Computed properties of Mg2CdAsP (Pmm2)

This crystal was built from Mg2CdAs2 (P-4m2; itself a randomly generated crystal) by making a 1 + 1 superlattice of As and P (001) planes (on the ordered crystal's own axes).

PBEsol: plane-wave DFT (VASP), gave the structure
MACE-MPA-0: machine-learned potential, relaxed for itself
r2SCAN: meta-GGA DFT (VASP), at the PBEsol geometry
PW91: plane-wave DFT (Quantum ESPRESSO), relaxed for itself

Computing times, on virtual CPUs of a shared server
Method | k-points | One run
PBEsol (VASP) | 10×10×6 | not given
PW91 (Quantum ESPRESSO) | 10×10×6 | 1.7 min on 6 CPUs
r2SCAN (VASP) | 10×10×6 | not given
MACE-MPA-0 | n/a | under 1 s on 1 CPU
One run is the wall time to compute the 5-atom cell from scratch, at fixed geometry with those k-points, plus any analysis of its bands, orbitals and charges, which differs between methods.

The density of states is a broadened average over interpolated bands, and can be 20% or more from the value at the Fermi level itself. The formation energy's elemental references include orthorhombic P.

The crystal is orthorhombic (Pmm2). Its primitive cell in extended XYZ format, in Å:
5
Lattice="3.7993 0 0 0 3.874 0 0 0 6.905" pbc="T T T"
Mg 0 1.937 1.069
Mg 1.9 0 5.912
P 1.9 0 1.594
As 0 1.937 5.283
Cd 0 0 3.405

Property | Method and value
Formation energy (eV/atom) | PBEsol gives −0.365, MACE-MPA-0 gives −0.363
Volume per atom (Å³) | PBEsol gives 20.33, MACE-MPA-0 gives 21.03, PW91 gives 21.08
Bulk modulus (GPa) | MACE-MPA-0 gives 58
Density of states within 0.4 eV of E_F (states/eV per atom) | PBEsol gives 0.14, r2SCAN gives 0.08, PW91 gives 0.14

It has no band gap in PBEsol. Local-orbital PBE+D3 in the program CP2K has no result, as it failed a test of convergence.

At 0 K, MACE-MPA-0 finds no imaginary vibration in a supercell of 20 atoms.